Relaxed crystal structures

Ca39RuO40 (P4/m), relaxed in r2SCAN:
{"group": "P4/m", "cell": {"a": 10.684, "c": 9.556}, "sites": [["Ru", "1a", 0, 0, 0], ["Ca", "1b", 0, 0, 0.5], ["Ca", "1c", 0.5, 0.5, 0], ["Ca", "1d", 0.5, 0.5, 0.5], ["Ca", "4j", 0.2954, 0.0986, 0], ["Ca", "4j", 0.1997, 0.4009, 0], ["Ca", "4k", 0.2995, 0.0997, 0.5], ["Ca", "4k", 0.1993, 0.3987, 0.5], ["Ca", "8l", 0.0985, 0.197, 0.2463], ["Ca", "8l", 0.3997, 0.2995, 0.25], ["Ca", "4i", 0, 0.5, 0.2496], ["O", "4j", 0.0965, 0.1931, 0], ["O", "4j", 0.3995, 0.2995, 0], ["O", "2e", 0, 0.5, 0], ["O", "4k", 0.0991, 0.1981, 0.5], ["O", "4k", 0.4002, 0.2996, 0.5], ["O", "2f", 0, 0.5, 0.5], ["O", "2g", 0, 0, 0.242], ["O", "2h", 0.5, 0.5, 0.2497], ["O", "8l", 0.2995, 0.0998, 0.2495], ["O", "8l", 0.1995, 0.399, 0.2489]]}
